Relaxed surfaces of La6Cu5Sb8 (I-4)

Miller indices refer to the conventional cell with roughly a = 9.7 Å, c = 9.8 Å. A slab's termination, or an adsorbate's site, needn't be the most stable one. Unless it was free, the lattice is the bulk crystal's, which may come from another functional.

A (001) slab (15 Cu, 18 La and 24 Sb atoms), relaxed in PBEsol with the first 22 atoms held:
57
Lattice="9.6787 0 0 0 9.6787 0 0 0 29.8326" pbc="T T F"
Sb 1.66 4.094 12.225
Sb 8.019 5.585 12.225
La 4.839 4.839 12.714
Sb 5.585 1.66 13.202
Sb 4.094 8.019 13.202
La 2.303 1.142 13.885
Cu 7.253 3.644 13.93
Cu 2.426 6.035 13.93
La 7.375 8.537 13.885
Sb 8.861 1.692 14.768
Sb 0.818 7.987 14.768
Cu 4.839 0 15.161
La 0 4.839 15.161
Sb 3.147 4.021 15.554
Sb 6.531 5.657 15.554
Cu 1.195 2.413 16.391
La 5.981 2.536 16.436
La 3.698 7.143 16.436
Cu 8.484 7.265 16.391
Sb 3.18 0.745 17.119
Sb 6.499 8.934 17.119
La 0 0 17.607
La 0 0 8.133
Sb 8.973 3.15 8.259
Sb 0.706 6.529 8.259
La 2.472 3.872 9.043
La 7.207 5.807 9.043
Cu 7.308 1.364 9.205
Cu 2.371 8.314 9.205
Sb 5.533 3.102 9.731
Sb 4.146 6.576 9.731
Cu 0 4.839 10.256
La 4.839 0 10.506
Sb 1.785 0.859 10.515
Sb 7.894 8.819 10.515
Cu 3.636 2.49 11.489
Cu 6.043 7.189 11.489
La 8.54 2.319 11.557
La 1.139 7.359 11.557
Sb 8.967 3.187 18.097
Sb 0.711 6.492 18.097
La 2.565 3.68 18.714
La 7.113 5.998 18.714
Cu 7.292 1.232 18.848
Cu 2.387 8.447 18.848
La 4.839 0 19.871
Sb 5.756 3.123 19.928
Sb 3.923 6.556 19.928
Cu 0 4.839 20.078
Sb 1.816 0.746 20.599
Sb 7.862 8.932 20.599
Cu 3.522 2.599 21.148
Cu 6.156 7.079 21.148
La 8.805 2.239 21.216
La 0.874 7.44 21.216
Sb 2.074 4.624 21.764
Sb 7.605 5.055 21.764

A (001) slab (15 Cu, 18 La and 24 Sb atoms), relaxed in PBEsol with the first 24 atoms held:
57
Lattice="9.6787 0 0 0 9.6787 0 0 0 30.3212" pbc="T T F"
La 8.537 2.303 12.031
La 1.142 7.375 12.031
Sb 1.66 4.094 12.714
Sb 8.019 5.585 12.714
La 4.839 4.839 13.202
Sb 5.585 1.66 13.691
Sb 4.094 8.019 13.691
La 2.303 1.142 14.374
Cu 7.253 3.644 14.419
Cu 2.426 6.035 14.419
La 7.375 8.537 14.374
Sb 8.861 1.692 15.256
Sb 0.818 7.987 15.256
Cu 4.839 0 15.649
La 0 4.839 15.649
Sb 3.147 4.021 16.042
Sb 6.531 5.657 16.042
Cu 1.195 2.413 16.88
La 5.981 2.536 16.925
La 3.698 7.143 16.925
Cu 8.484 7.265 16.88
Sb 3.18 0.745 17.607
Sb 6.499 8.934 17.607
La 0 0 18.096
Sb 6.677 8.894 8.332
La 0.044 9.673 8.448
Sb 9.061 3.157 8.81
Sb 0.751 6.528 8.809
Cu 7.232 1.444 9.411
La 7.205 5.877 9.484
La 2.524 3.872 9.556
Cu 2.402 8.329 9.719
Sb 5.594 3.168 10.338
Sb 4.113 6.542 10.312
Cu 0.009 4.84 10.767
La 4.854 0.019 10.937
Sb 1.772 0.865 11.005
Sb 7.93 8.826 10.977
Cu 3.629 2.477 11.998
Cu 6.056 7.198 11.997
Sb 8.97 3.186 18.549
Sb 0.778 6.519 18.564
La 2.573 3.73 19.214
Cu 7.3 1.214 19.287
La 7.064 5.991 19.255
Cu 2.402 8.501 19.36
Sb 5.734 3.14 20.255
La 4.889 9.626 20.326
Cu 9.569 4.921 20.384
Sb 3.928 6.524 20.471
Sb 1.711 0.84 21.148
Sb 7.913 8.962 21.066
Cu 3.726 2.281 21.504
La 8.573 2.38 21.684
Cu 6.252 7.064 21.68
La 0.941 7.434 21.708
Sb 8.225 5.43 22.489

A (110) slab (20 Cu, 24 La and 32 Sb atoms), relaxed in PBEsol with the first 30 atoms held:
76
Lattice="8.4135 0 0 -2.9723 15.923 0 0 0 29.3278" pbc="T T F"
Cu 2.727 6.471 12.112
Cu 5.448 14.433 12.112
La 5.554 5.411 12.228
La -0.139 13.373 12.228
Sb 7.265 2.67 12.889
Sb 0.179 6.745 12.942
Sb 1.572 10.631 12.889
Sb 2.899 14.706 12.942
La 4.267 1.611 13.842
Cu 1.368 2.473 13.802
La -1.426 9.573 13.842
Cu 4.089 10.435 13.802
Sb 2.929 4.619 14.046
Sb 5.649 12.581 14.046
La 0 0 14.664
La 2.721 7.962 14.664
Sb 5.816 6.684 15.282
Sb 0.123 14.645 15.282
La -0.184 4.445 15.485
Cu -0.062 7.467 15.525
La 2.537 12.407 15.485
Cu 2.658 15.428 15.525
Sb 1.973 2.012 16.385
Sb 6.259 1.95 16.439
Sb 0.566 9.912 16.439
Sb 4.694 9.973 16.385
La 4.218 4.456 17.1
La -1.475 12.417 17.1
Cu 4.129 7.473 17.216
Cu -1.564 15.435 17.216
La 5.622 4.206 8.057
Sb 0.144 2.605 8.336
Sb 3.056 10.541 8.42
Cu 2.617 3.477 8.757
La 2.478 0.355 8.864
La 5.306 8.417 8.908
Cu 5.414 11.477 8.875
Sb 3.327 5.945 9.45
Sb 1.697 14.018 9.482
Sb -0.87 6.08 9.566
Sb -2.43 13.899 9.556
Cu 1.287 11.531 10.094
La 7.046 0.452 10.349
La 1.423 8.479 10.341
Cu 7.024 3.49 10.372
Sb -1.147 10.56 10.444
Sb 4.457 2.526 10.492
La 1.348 4.002 11.247
La 4.002 11.986 11.249
Cu -1.47 8.007 11.293
Cu 1.212 15.904 11.285
Sb 1.668 0.614 11.932
Sb 4.413 8.555 11.943
Sb 1.611 6.568 17.385
Sb 4.321 14.529 17.39
Cu 1.355 3.979 18.031
Cu 4.056 11.96 18.04
La -1.509 8.091 18.077
La 1.228 15.902 18.083
Sb 7.271 4.506 18.818
Sb 1.54 12.518 18.921
La -0.027 1.377 18.97
Cu 5.535 2.422 18.96
La 2.683 9.414 18.995
Cu -0.173 10.507 19.247
Sb 2.931 2.786 19.784
Sb 5.722 10.873 19.809
Sb -1.241 14.706 19.771
Sb 4.456 6.768 19.87
La 1.525 5.706 20.416
Cu 6.992 6.514 20.492
La 4.247 13.65 20.451
Cu 1.264 14.595 20.524
Sb 0.178 8.483 20.906
Sb 5.884 0.701 21.004
La 5.345 3.973 21.278

A (101) slab (10 Cu, 12 La and 16 Sb atoms), relaxed in PBEsol with the first 17 atoms held:
38
Lattice="8.4135 0 0 2.8465 7.9174 0 0 0 29.3242" pbc="T T F"
La 9.774 6.872 12.108
Cu 6.975 7.87 12.124
Sb 5.816 2.021 12.413
La 5.554 5.301 12.849
Cu 8.351 1.417 12.968
Sb 8.592 4.013 13.642
La 2.721 1.913 13.829
Cu 2.727 4.868 13.823
Sb 3.412 7.316 14.622
Sb 7.54 7.331 14.702
Cu 6.927 4.871 15.549
La 6.987 1.813 15.634
Sb 4.405 4.008 15.746
Cu 4.089 1.414 16.4
La 9.785 5.485 16.455
Sb 1.572 2.105 17.029
La 5.383 6.885 17.258
Sb 2.233 3.486 8.103
Sb 7.287 0.211 8.767
Cu 1.288 1.211 8.82
La 4.16 6.045 8.893
Cu 9.656 5.599 9.341
La 4.325 1.494 9.631
Sb 7.201 6.121 10.061
La 8.29 3.058 10.502
Sb 2.908 4.125 11.156
Sb 1.618 0.226 11.258
Sb 5.671 0.105 18.117
Sb 7.11 4.109 18.153
La 4.121 2.941 18.879
Cu 9.654 3.963 18.871
Sb 2.897 5.855 19.537
La 8.344 1.23 19.644
Cu 5.418 5.401 20.048
Sb 2.887 0.06 20.574
Cu 5.311 1.073 20.611
La 8.229 5.938 20.606
Sb 6.433 3.271 21.324

A (112) slab (15 Cu, 18 La and 24 Sb atoms), relaxed in PBEsol with the first 19 atoms held:
57
Lattice="8.4135 0 0 0 13.6878 0 0 0 26.7902" pbc="T T F"
Sb 2.513 6.226 11.801
Sb 6.603 10.912 11.835
La 5.625 7.665 11.975
La 1.224 9.28 11.964
La 8.288 0 12.439
La 4.081 3.422 12.439
Cu 4.081 10.266 12.439
Cu 2.657 0.861 12.934
Cu 6.88 2.552 12.927
Sb 5.192 0.618 13.717
Sb 2.416 11.966 13.656
Sb 0.99 2.775 13.838
Sb 6.59 5.069 13.75
Cu 4.073 5.982 13.946
Cu 8.281 11.136 13.929
Sb 3.468 8.565 14.408
Sb 7.596 8.619 14.469
La 1.174 6.022 14.809
La 5.454 11.252 14.989
Sb 5.527 13.212 7.73
Sb 1.152 3.944 7.774
La 0.052 0.89 8.154
La 4.14 2.373 8.183
Cu 7.1 3.506 8.592
La 2.527 6.764 8.604
La 6.725 10.396 8.621
Cu 5.45 7.646 9.098
Cu 1.273 9.499 9.11
Sb 8.01 7.537 9.41
Sb 5.237 5.12 9.45
Sb 0.971 11.967 9.62
Sb 3.808 9.603 9.726
Cu 2.711 4.264 9.973
Cu 6.886 12.891 10.014
Sb 6.306 1.738 10.47
Sb 2.031 1.772 10.515
La 3.995 12.858 10.767
La 8.324 4.425 11.038
Sb 3.72 4.084 15.778
Sb 8.078 13.053 15.751
La 6.772 2.427 15.91
La 2.823 0.847 15.95
La 1.367 10.239 16.34
Cu 1.149 3.388 16.404
La 5.495 6.86 16.371
Cu 8.332 7.671 17.09
Cu 4.126 9.413 17.135
Sb 7.981 5.137 17.714
Sb 2.448 7.445 17.726
Sb 6.677 9.652 17.678
Cu 5.522 4.16 17.777
Cu 1.358 12.961 17.795
Sb 3.716 11.887 17.873
Sb 0.709 1.715 18.468
La 6.638 12.964 18.546
Sb 4.805 1.845 18.652
La 2.547 4.312 18.758

A (103) slab (20 Cu, 24 La and 32 Sb atoms), relaxed in PBEsol with the first 33 atoms held:
76
Lattice="9.6787 0 0 4.8394 15.3207 0 0 0 28.9181" pbc="T T F"
La 8.537 5.683 12.13
Cu 3.644 5.814 12.134
Sb 4.021 10.223 12.361
Cu 9.679 8.494 12.529
Cu 12.092 12.34 12.531
La 9.679 13.861 13.302
Sb 1.692 4.557 13.441
Sb 5.657 7.016 13.442
La 7.143 9.983 13.373
Sb 12.858 14.723 13.527
La 1.142 1.318 13.602
Cu 6.035 1.216 13.684
Sb 10.424 10.692 13.855
Sb 7.987 3.007 13.964
Sb 6.499 13.311 14.003
La 4.839 3.908 14.075
La 2.536 7.82 14.103
Cu 7.265 5.434 14.859
Sb 8.934 7.547 14.915
La 13.377 11.832 15.222
Cu 8.484 11.963 15.225
Sb 4.021 1.051 15.453
Cu 2.413 3.168 15.623
Cu 4.839 14.643 15.621
La 9.679 4.689 16.394
La 7.143 0.811 16.465
Sb 6.531 10.706 16.533
Sb 10.497 13.165 16.534
Sb 3.18 5.552 16.619
La 5.981 7.467 16.693
Cu 10.874 7.365 16.775
Sb 0.745 1.52 16.946
Sb 3.147 9.156 17.055
Sb 7.068 1.972 7.976
Sb 8.826 4.051 9.117
Cu 13.167 15.297 9.117
La 8.84 14.939 9.226
Cu 5.101 2.349 9.588
Cu 7.372 6.125 9.607
Sb 0.968 0.778 10.115
Sb 11.513 13.608 10.216
La 2.188 3.808 10.348
Sb 8.042 8.576 10.297
La 4.851 7.754 10.426
Sb 5.484 4.641 10.646
La 10.719 10.44 10.607
Sb 7.989 12.251 10.7
Cu 6.207 10.398 10.773
Sb 11.351 7.132 10.876
La 7.512 1.667 11.146
La 4.881 13.188 11.172
Sb 4.097 1.46 11.841
Cu 7.334 14.637 11.753
Sb 6.516 4.14 17.079
La 9.65 10.042 17.101
La 7.35 13.965 17.182
Cu 12.141 11.588 17.873
La 3.677 2.591 18.218
Sb 13.714 13.648 18.231
Cu 8.461 2.803 18.339
Sb 9.017 7.289 18.607
Cu 4.888 5.363 18.758
Cu 7.334 9.207 18.857
La 4.954 10.666 19.313
La 2.399 6.785 19.459
La 10.527 13.719 19.636
Cu 6.234 13.425 19.748
Sb 6.558 1.6 19.809
Sb 10.517 3.964 19.795
Sb 8.057 11.596 19.77
Sb 5.528 7.602 20.036
La 9.745 0.876 20.063
La 7.507 5.011 20.122
Sb 7.897 15.268 20.418
Cu 2.617 2.438 20.838
Sb 4.8 3.754 20.976

A (121) slab (15 Cu, 18 La and 24 Sb atoms), relaxed in PBEsol with the first 19 atoms held:
57
Lattice="8.4135 0 0 -0.1258 13.7643 0 0 0 26.7387" pbc="T T F"
Sb 7.139 6.754 11.779
Sb 2.97 2.14 11.892
La 8.288 3.556 11.991
La 4.141 5.362 12.079
La 1.245 13.067 12.361
Cu 5.505 2.698 12.492
Cu 1.242 6.13 12.474
La 5.428 9.462 12.568
Cu 2.601 10.439 12.995
Cu 6.802 12.165 12.981
Sb 7.172 0.962 13.704
Sb 2.803 7.871 13.752
Sb 4.279 12.367 13.842
Sb 0.053 10.263 13.851
Cu 1.282 1.863 13.962
Sb 1.848 4.445 14.485
Sb 6.133 4.365 14.501
La 8.104 7.004 14.914
La 4.081 1.854 14.96
Sb 4.045 13.526 7.632
Sb 0.034 9.161 7.801
La 5.445 10.695 8.232
La 1.218 12.186 8.335
Cu 6.077 1.213 8.402
La 7.123 6.279 8.609
Cu 2.531 9.464 8.597
La 2.835 2.454 8.813
Cu 8.342 3.531 9.142
Cu 4.122 5.33 9.169
Sb 4.386 7.859 9.479
Sb 0.023 1.01 9.551
Sb 5.793 3.435 9.72
Sb 1.605 5.463 9.703
Cu 6.861 8.783 10.003
Sb 3.275 11.248 10.56
Sb 7.432 11.301 10.592
La 5.407 0.037 10.961
La 1.231 8.714 11.013
Sb 1.434 13.673 15.718
Sb 5.721 9.007 15.848
La 2.611 10.465 15.908
La 6.877 12.282 16.054
La 4.009 6.18 16.273
La 8.167 2.663 16.424
Cu 8.285 9.611 16.441
Cu 4.015 13.022 16.435
Cu 1.127 5.33 17.04
Cu 5.334 3.582 17.147
Sb 5.588 1.031 17.815
Sb 2.81 3.4 17.762
Sb 7.01 5.506 17.774
Sb 1.46 7.846 17.777
Cu 3.906 8.899 17.818
Sb 0.413 11.209 18.509
Sb 4.446 11.374 18.572
La 2.601 0.129 18.677
La 6.885 8.737 18.775
